Relaxed structures: amorphous Ge50As12S22Se16

A learned potential made each cell by melting and quenching, and DFT then relaxed it at 0 K.

A cell of the glass, with its volume free (12 As, 50 Ge, 22 S and 16 Se atoms), relaxed in r2SCAN+rVV10:
100
Lattice="13.4217 0 0 0 13.4217 0 0 0 13.4217" pbc="T T T"
Ge 9.402 8.559 0.185
Ge 0.958 9.84 0.312
S 3.171 4.647 0.409
Ge 4.466 11.253 0.529
Ge 0.713 4.183 0.704
S 10.467 5.25 0.653
As 11.758 12.807 0.743
Ge 7.146 11.404 0.777
Ge 8.192 5.333 0.851
Ge 2.71 6.738 1.224
Se 4.002 1.183 1.338
Se 12.498 8.965 1.532
Ge 0.119 0.84 1.636
Ge 4.885 3.367 1.599
Se 7.756 0.092 1.855
As 2.519 10.673 2.061
S 9.964 2.253 2.186
S 0.727 6.252 2.26
Ge 12.001 11.088 2.462
Ge 11.087 4.143 2.579
Ge 9.255 8.866 2.713
Se 6.842 9.72 2.724
Ge 1.576 12.718 2.969
Se 4.093 7.453 3.054
Ge 13.348 3.013 3.174
Se 7.573 5.582 3.154
S 9.923 10.963 3.239
S 5.339 12.912 3.81
Ge 2.011 8.958 3.952
Ge 9.92 0.934 4.098
Ge 4.872 3.464 4.129
Ge 9.746 5.552 4.149
Ge 1.218 5.028 4.211
S 13.311 11.718 4.191
S 10.381 7.717 4.308
Ge 3.293 13.408 4.631
Ge 3.636 5.6 4.655
Ge 5.787 10.873 4.721
S 2.989 2.215 4.767
Se 12.284 1.735 5.088
S 8.527 2.504 5.399
S 13.33 6.281 5.576
Ge 3.6 10.052 5.642
Se 6.67 7.6 5.739
Ge 6.214 2.223 5.921
S 7.508 11.271 6.135
Ge 11.231 10.239 6.218
Ge 9.55 4.325 6.288
Ge 4.709 6.342 6.807
As 3.332 12.264 6.78
Ge 11.761 3.283 6.888
S 13.223 9.135 6.987
Ge 7.405 9.304 7.205
S 10.799 12.354 7.195
As 0.953 12.712 7.247
Ge 0.15 4.911 7.371
As 5.843 4.17 7.549
S 2.376 4.692 7.712
Ge 4.079 8.683 7.688
Se 9.666 8.658 7.787
As 8.024 5.189 8.01
Ge 0.556 10.603 8.439
Se 7.987 1.152 8.723
Se 12.149 6.103 8.914
Se 3.887 1.074 8.957
Ge 11.7 2.063 9.026
Se 5.925 9.507 9.018
As 11.497 13.017 9.213
Ge 1.571 0.606 9.258
Se 2.582 9.767 9.478
S 0.434 2.541 9.604
Ge 8.129 3.39 9.668
Ge 10.086 9.564 10.039
Ge 2.545 4.921 10.151
Ge 9.304 13.312 10.293
Ge 1.521 7.526 10.422
Ge 12.427 10.424 10.358
Se 4.834 5.976 10.513
Ge 3.838 2.686 10.717
Ge 10.308 3.158 10.788
As 8.258 11.063 10.774
Ge 5.983 3.886 10.913
Se 8.016 6.78 11.05
Ge 11.591 5.309 11.171
S 13.023 8.488 11.381
Ge 10.32 7.512 11.504
Ge 1.232 13.332 11.654
S 6.418 0.126 11.931
S 3.265 12.392 12.02
As 10.033 1.207 12.273
S 0.172 5.433 12.253
Ge 4.347 0.947 12.418
As 13.13 11.608 12.496
Ge 2.582 8.278 12.654
S 4.584 9.281 12.773
As 9.38 10.977 12.99
S 0.835 1.684 13.056
Ge 7.766 1.373 13.277
Ge 6.714 3.606 13.31
As 7.248 7.365 13.261

A cell of the glass, with its volume free (12 As, 50 Ge, 22 S and 16 Se atoms), relaxed in r2SCAN+rVV10:
100
Lattice="13.6049 0 0 0 13.6049 0 0 0 13.6049" pbc="T T T"
S 1.699 5.934 0.06
Ge 3.026 10.202 0.074
Ge 12.465 9.511 0.246
S 7.202 11.677 0.151
S 9.344 4.785 0.328
Ge 3.361 12.765 0.313
S 10.382 10.471 0.415
Ge 0.949 2.222 0.498
Ge 5.797 13.423 0.474
Ge 11.482 4.196 0.859
As 9.273 0.805 1.061
S 4.307 3.592 1.353
Ge 2.148 4.147 1.484
Ge 8.972 7.509 1.735
Ge 13.014 0.854 1.902
Ge 12.382 6.432 1.863
Ge 10.984 2.165 2.151
As 1.849 9.687 2.366
Se 6.879 6.037 2.483
Se 2.739 13.546 2.484
Se 6.227 0.571 2.708
As 13.06 9.504 2.768
As 8.366 13.121 2.924
Ge 5.898 8.463 2.995
S 8.166 9.536 3.01
S 10.541 6.846 3.265
S 12.711 12.769 3.377
Ge 3.172 7.761 3.48
Ge 1.997 5.457 3.61
Ge 2.575 11.588 3.825
Se 13.286 5.448 4.3
S 4.633 10.719 4.33
Se 10.327 2.71 4.358
Se 0.832 1.932 4.707
Ge 6.778 5.896 4.839
Ge 13.246 7.866 4.763
Ge 8.706 1.021 4.87
S 10.666 11.037 4.993
Ge 8.893 9.638 5.119
As 4.64 0.684 5.234
S 6.012 7.938 5.321
Ge 13.428 13.489 5.358
Se 1.972 8.289 5.599
As 2.94 4.612 5.826
S 8.758 5.497 5.884
Ge 5.466 4.111 5.991
Ge 5.449 12.061 5.961
As 1.475 11.874 6.075
Ge 9.637 7.509 6.234
Ge 10.067 12.913 6.153
Ge 6.575 1.832 6.321
Ge 7.438 10.794 6.733
Ge 1.334 2.936 6.792
Ge 12.007 7.711 6.954
Ge 3.066 13.564 7.011
S 11.965 0.137 7.052
Ge 2.308 6.523 7.364
Se 12.943 3.8 7.782
S 8.872 12.095 7.96
Ge 13.546 6.087 8.094
Se 4.395 11.93 8.149
Ge 5.816 5.253 8.176
S 2.033 1.464 8.333
As 4.568 7.438 8.295
S 8.713 7.995 8.44
Ge 6.66 9.09 8.37
Se 11.672 9.549 8.448
Ge 7.426 0.778 8.504
Ge 0.155 10.98 8.484
S 8.894 2.468 8.649
S 1.703 9.262 8.696
Ge 7.948 5.97 9.216
S 5.372 3.613 9.68
Se 10.249 5.298 9.744
S 2.065 4.37 10.325
As 13.287 6.743 10.476
Ge 10.053 2.849 10.628
Ge 3.894 7.83 10.704
Ge 1.454 8.442 10.745
Ge 6.876 9.822 10.715
Se 0.184 11.896 10.748
Se 6.15 0.271 10.811
Ge 10.91 7.695 10.886
S 4.647 9.953 11.14
Se 9.87 12.801 11.233
Ge 4.052 4.363 11.353
Ge 7.098 6.156 11.556
Ge 7.627 12.051 11.575
Ge 0.589 4.987 11.934
Ge 8.258 3.883 12.176
Se 7.974 8.337 12.281
Ge 0.849 10.257 12.341
As 4.833 6.402 12.441
As 2.403 1.019 12.515
As 12.77 3.115 12.59
Ge 6.611 1.781 12.741
Ge 4.274 2.56 12.942
S 11.665 7.473 13.282
Ge 10.567 12.64 13.54
Se 12.869 13.134 13.526

A cell of the glass, with its volume free (12 As, 50 Ge, 22 S and 16 Se atoms), relaxed in r2SCAN+rVV10:
100
Lattice="13.4989 0 0 0 13.4989 0 0 0 13.4989" pbc="T T T"
Se 2.18 0.264 0.026
S 12.58 7.66 0.03
S 11.311 4.274 0.258
Ge 10.687 11.534 0.259
S 2.385 3.766 0.425
Ge 10.763 6.434 0.366
S 4.236 10.444 0.554
Se 7.17 11.99 0.698
S 9.234 1.489 1.08
Ge 7.283 3.037 1.198
As 2.681 7.324 1.226
Ge 4.104 0.871 1.339
Ge 4.972 6.264 1.41
Ge 0.349 10.753 1.714
As 12.321 0.528 1.799
Ge 2.582 9.69 1.826
Ge 5.089 12.122 1.794
Ge 10.229 9.257 2.036
Ge 1.029 13.077 2.042
S 6.672 7.505 2.138
Ge 7.96 0.035 2.301
Ge 3.246 2.964 2.314
S 10.228 6.778 2.543
Ge 8.034 5.681 2.735
As 12.525 2.74 2.939
As 1.151 6.331 2.921
Se 6.543 1.644 3.236
As 4.897 4.573 3.187
Ge 12.366 9.683 3.434
Ge 1.32 2.612 3.804
Se 8.735 9.944 3.876
Ge 11.405 13.238 3.946
Se 5.378 11.493 4.01
Ge 9.161 12.254 3.972
Se 1.687 0.242 4.323
Ge 2.82 9.38 4.335
Ge 3.116 5.791 4.36
Ge 0.64 8.263 4.479
S 9.554 2.713 4.81
Se 12 5.478 5.01
As 11.659 1.918 5.144
S 4.15 7.697 5.068
Se 8.249 6.248 5.23
Se 12.431 11.451 5.287
Ge 4.14 13.181 5.475
Ge 1.898 4.075 5.705
Ge 9.92 4.648 5.903
Se 2.679 11.071 6.173
Se 8.742 12.721 6.271
Ge 10.369 8.406 6.66
S 6.454 3.51 6.796
Ge 0.054 5.232 6.79
Ge 10.325 10.975 6.75
Ge 6.312 5.836 6.917
Se 3.183 2.604 6.979
Ge 0.652 7.632 6.96
S 6.109 9.829 7.124
Ge 1.744 0.682 7.843
S 12.345 8.537 8.037
Ge 4.03 10.088 7.983
S 5.667 0.36 8.063
S 13.172 1.678 8.348
Ge 9.643 4.488 8.376
S 9.578 2.234 8.535
Ge 2.561 8.147 8.537
Se 3.622 6.01 8.594
Ge 5.831 2.531 8.717
Ge 13.339 3.835 8.769
Ge 8.99 8.011 8.827
Se 11.058 12.048 8.874
As 7.748 5.886 9.046
Ge 7.296 9.74 9.043
S 1.022 11.211 9.368
Ge 2.066 4.505 9.674
As 11.515 5.059 9.926
Ge 12.592 10.213 9.925
Ge 7.907 2.057 9.988
Ge 8.838 11.631 9.968
Ge 3.705 2.797 10.19
Ge 4.338 11.115 10.22
As 2.606 0.682 10.283
Ge 5.063 13.43 10.283
S 5.893 9.495 10.756
As 1.874 8.606 10.883
Ge 10.14 8.308 11.045
Ge 12.651 7.621 11.147
As 7.831 13.467 11.264
Ge 2.183 11.008 11.504
S 1.217 5.329 11.605
Ge 10.696 3.564 11.718
S 11.624 1.533 11.788
Se 8.312 3.628 11.78
S 9.463 10.438 11.862
Ge 2.844 6.797 12.198
Ge 4.153 3.578 12.499
As 5.163 5.836 12.458
Ge 9.951 0.268 12.631
Se 8.849 7.073 12.673
S 12.91 11.198 13.177
S 5.516 1.865 13.293

A cell of the glass, with its volume free (12 As, 50 Ge, 22 S and 16 Se atoms), relaxed in r2SCAN+rVV10:
100
Lattice="13.4776 0 0 0 13.4776 0 0 0 13.4776" pbc="T T T"
S 7.94 2.256 0.099
Se 2.38 10.845 0.059
Ge 2.78 2.884 0.17
S 0.462 0.017 0.679
Ge 6.357 3.765 0.675
S 0.42 7.498 0.673
Ge 8.565 10.796 0.819
S 6.354 11.035 1.112
S 0.795 3.442 1.321
Ge 11.129 12.999 1.28
Ge 10.208 9.012 1.61
S 11.928 10.818 1.581
Ge 6.716 13.283 1.698
As 4.343 2.565 2.044
S 10.716 4.26 2.033
S 4.23 8.388 2.062
S 9.036 12.58 2.202
Ge 0.761 1.347 2.511
S 7.144 5.052 2.484
Ge 9.409 6.067 2.597
S 3.799 4.551 2.966
S 3.879 12.556 2.985
Ge 11.914 1.025 3.146
Ge 1.544 4.697 3.17
Ge 2.999 1.111 3.635
S 7.325 8.461 3.593
Ge 2.666 9.125 3.573
Ge 5.608 6.939 3.734
S 12.36 7.5 3.776
Ge 1.65 11.556 3.811
Ge 10.649 3.015 3.885
Ge 1.129 7.112 3.856
Ge 12.399 10.399 4.018
Ge 6.002 12.447 4.11
Se 8.51 2.042 4.279
S 10.259 9.881 4.712
Ge 7.186 4.035 4.803
Ge 6.124 9.93 4.781
Se 0.674 3.285 4.871
Se 11.925 12.901 4.911
Se 9.068 5.789 5.188
Ge 9.27 11.88 5.435
Se 4.14 8.699 5.514
S 5.308 0.394 5.787
Ge 2.907 2.424 5.779
Ge 10.964 4.433 5.933
Ge 12.284 6.622 5.941
Se 1.197 6.704 6.235
Se 2.271 11.655 6.18
Ge 1.56 0.447 6.729
Se 7.416 10.273 6.772
Ge 12.53 0.839 6.971
As 13.277 9.982 7.256
Ge 6.312 0.73 7.769
S 8.433 1.398 7.897
As 11.7 8.118 7.887
Ge 9.534 9.271 7.85
Se 9.91 11.681 8.035
S 5.309 2.713 8.235
Ge 10.826 3.228 8.191
Ge 12.277 12.111 8.184
S 13.148 3.629 8.392
As 7.556 5.006 8.379
As 6.672 7.358 8.488
As 9.909 5.528 8.976
Ge 2.347 0.431 9.085
Se 3 6.329 9.105
Se 6.062 12.398 9.345
Ge 0.994 9.627 9.419
Se 3.362 10.033 9.377
Ge 3.78 2.315 9.779
As 8.116 8.839 9.828
Ge 8.62 0.302 10.028
Ge 3.775 12.258 10.153
Ge 2.417 4.281 10.378
Ge 5.132 7.164 10.385
Ge 1.311 7.471 10.501
As 0.611 0.88 10.698
Ge 13.397 3.69 10.674
Ge 7.372 4.259 10.713
Se 12.732 6.302 10.673
Ge 12.614 12.332 10.672
Se 10.498 1.689 11.135
S 13.379 10.323 11.247
Ge 7.206 1.917 11.396
As 9.585 5.054 11.418
S 4.886 1.764 11.736
Ge 8.873 7.386 11.7
As 5.607 9.166 11.842
Se 8.832 11.719 12.038
Ge 5.738 5.495 12.134
Ge 10.82 13.058 12.249
Ge 3.338 4.991 12.52
Ge 2.015 0.678 12.687
S 10.684 8.39 12.74
As 3.901 12.536 12.686
Ge 2.139 7.15 12.806
Ge 12.039 6.333 13.157
As 6.879 7.519 13.218
Ge 3.694 8.92 13.341

A cell of the glass, with its volume free (12 As, 50 Ge, 22 S and 16 Se atoms), relaxed in r2SCAN+rVV10:
100
Lattice="13.4166 0 0 0 13.4166 0 0 0 13.4166" pbc="T T T"
S 11.839 7.269 0.285
Se 4.999 10.762 0.263
Ge 6.307 2.569 0.488
Ge 13.139 12.244 0.526
Ge 8.69 12.431 0.458
Ge 8.615 1.48 0.616
S 0.269 2.527 0.691
Ge 9.62 8.132 0.967
Ge 1.016 10.168 1.077
Ge 11.354 5.286 1.316
S 1.422 5.725 1.275
Ge 10.869 11.92 1.548
Ge 6.554 12.138 1.638
Ge 0.582 0.702 1.95
Se 7.158 4.422 1.933
Ge 3.18 11.233 1.921
Ge 3.134 0.275 2.041
Ge 13.399 4.193 2.197
As 5.599 0.895 2.262
As 11.022 9.628 2.455
As 9.723 6.215 2.871
As 9.12 1.834 3.033
Ge 13.352 8.617 3.024
Ge 2.636 5.689 3.116
Se 4.474 7.162 3.057
S 3.749 3.715 3.334
Ge 10.736 0.047 3.475
Ge 5.522 5.077 3.477
S 7.711 9.072 3.744
Ge 6.495 10.977 3.768
Se 4.166 10.395 3.984
Se 12.945 0.765 4.129
Ge 9.071 4.115 4.282
Ge 6.887 1.487 4.403
As 11.612 6.742 4.416
Ge 9.75 9.737 4.537
Ge 0.469 3.708 4.722
S 1.31 5.968 4.844
S 0.072 10.187 4.836
Ge 9.561 12.11 5.171
As 11.432 4.427 5.334
Se 3.295 0.573 5.456
As 7.171 12.579 5.48
Se 6.601 5.293 5.557
As 10.596 8.136 6.229
Ge 2.618 11.744 6.315
As 13.059 8.765 6.54
S 6.147 8.813 6.739
Ge 5.115 6.766 6.863
Ge 11.514 1.115 7.028
S 3.467 3.934 6.995
As 2.709 7.491 7.244
S 10.62 12.258 7.207
S 9.119 1.777 7.285
Ge 3.537 1.717 7.562
Se 0.625 12.696 7.737
S 5.819 1.678 7.793
Ge 11.292 5.216 7.776
Se 0.1 3.926 7.999
Ge 2.107 5.255 8.169
Se 4.641 11.884 8.189
Ge 8.509 13.004 8.278
Se 8.143 6.285 8.645
Ge 5.388 9.649 8.666
Ge 13.051 10.385 8.7
Se 9.324 9.681 8.829
Ge 9.991 3.231 8.903
Ge 5.857 5.6 8.908
Ge 1.869 0.8 9.297
S 11.638 1.572 9.435
Ge 6.066 3.22 9.401
Ge 3.416 8.411 9.465
S 12.491 7.761 9.795
Ge 3.068 12.124 10.043
Ge 7.372 9.921 10.194
Ge 1.705 10.054 10.209
Ge 0.129 2.736 10.324
S 2.266 5.276 10.39
Ge 10.488 8.402 10.523
Ge 11.543 11.746 10.523
S 9.489 13.176 10.468
As 8.196 2.802 10.597
S 4.356 2.671 10.741
Ge 4.264 6.439 10.654
Ge 8.66 6.755 10.91
S 11.672 4.74 11.068
S 6.333 0.158 11.56
S 7.08 8.229 11.648
Ge 7.942 11.95 11.578
Ge 13.254 6.532 11.756
S 13.141 12.871 11.812
Ge 4.421 12.538 12.04
As 8.082 4.697 12.136
Se 10.78 10.046 12.201
Se 1.753 9.065 12.462
Ge 10.374 4.171 12.809
S 10.51 1.941 12.938
Ge 4.075 3.591 12.895
Se 4.723 6.053 12.892
Se 2.924 0.63 13.074

A cell of the glass, with its volume free (12 As, 50 Ge, 22 S and 16 Se atoms), relaxed in r2SCAN+rVV10:
100
Lattice="13.5542 0 0 0 13.5542 0 0 0 13.5542" pbc="T T T"
S 7.289 6.249 0.125
S 8.284 12.391 0.062
Ge 4.249 8.907 0.185
Ge 7.452 0.889 0.434
As 11.142 1.333 0.386
Ge 12.949 7.901 0.496
Ge 5.2 5.816 0.843
As 10.731 6.807 0.793
Ge 10.368 12.598 0.883
S 4.952 3.636 1.039
Se 9.152 2.393 1.286
Ge 1.17 13.003 1.309
As 11.626 4.637 1.44
Ge 13.376 10.246 1.446
Ge 2.764 3.253 1.565
Se 12.931 1.332 2.111
Se 1.016 7.003 2.071
Ge 5.639 0.583 2.18
As 3.115 0.926 2.334
Se 8.092 9.067 2.512
S 5.564 11.907 2.54
Ge 4.997 9.222 2.626
Ge 10.115 7.822 2.934
Ge 13.409 5.244 3.082
Se 5.326 6.729 3.121
S 10.099 12.683 3.18
S 2.689 9.716 3.268
As 11.859 9.405 3.526
Ge 2.083 4.312 3.678
Se 6.612 1.678 4.017
S 13.469 12.028 4.058
Ge 11.927 0.22 4.274
As 9.867 5.988 4.581
Ge 3.417 6.206 4.563
Ge 7.994 10.319 4.632
Ge 2.927 0.711 4.824
Ge 1.923 8.142 4.841
Ge 5.728 11.601 4.799
Ge 10.498 10.976 4.937
As 12.248 6.187 5.131
Ge 3.343 10.817 5.216
Ge 5.286 0.423 5.549
Ge 2.088 2.849 5.614
Ge 13.051 8.578 5.606
Se 6.625 4.794 5.73
Ge 1.457 12.412 5.686
S 13.409 2.641 5.957
S 7.272 8.47 5.981
Se 9.7 3.214 6.252
Ge 9.254 7.375 6.502
S 3.073 9.1 6.618
S 8.658 12.875 6.62
Ge 4.691 5.665 6.705
Ge 12.907 4.616 6.994
Ge 10.952 12.99 6.99
Se 10.658 9.005 7.464
As 5.753 1.601 7.643
Ge 2.935 4.146 7.555
Se 1.277 5.913 7.598
Ge 7.793 3.887 7.746
Ge 10.657 1.79 7.906
Ge 0.561 13.275 8.087
S 2.871 12.91 8.215
S 8.584 6.243 8.29
Ge 6.941 8.904 8.281
Ge 7.646 0.182 8.428
Se 5.528 10.889 8.44
Ge 5.224 7.129 8.721
Ge 12.209 3.345 9.068
Ge 10.999 11.802 9.313
Ge 4.073 0.871 9.352
S 8.966 1.703 9.422
Ge 9.061 9.877 9.451
S 0.488 2.043 9.655
Ge 2.607 2.859 9.653
S 3.404 8.002 9.706
Se 13.371 11.24 9.844
Ge 10.396 6.52 9.96
Ge 7.196 11.938 10.073
S 6.13 5.827 10.382
Ge 4.262 9.947 10.413
Se 10.992 0.107 10.895
S 9.09 8.19 11.213
Ge 5.523 13.462 11.173
Se 9.45 4.71 11.309
As 11.427 3.453 11.395
S 2.931 3.917 11.582
Ge 2.718 11.651 11.566
Ge 6.897 7.423 11.75
Ge 12.895 12.617 11.861
Se 6.659 1.849 11.965
S 13.464 6.75 12.137
As 6.021 9.661 12.171
As 1.383 0.453 12.488
Ge 13.003 4.67 12.859
S 4.488 12.472 12.89
Ge 1.358 3.013 12.979
Se 2.121 9.858 13.109
S 3.664 6.774 13.186
As 11.66 10.923 13.247
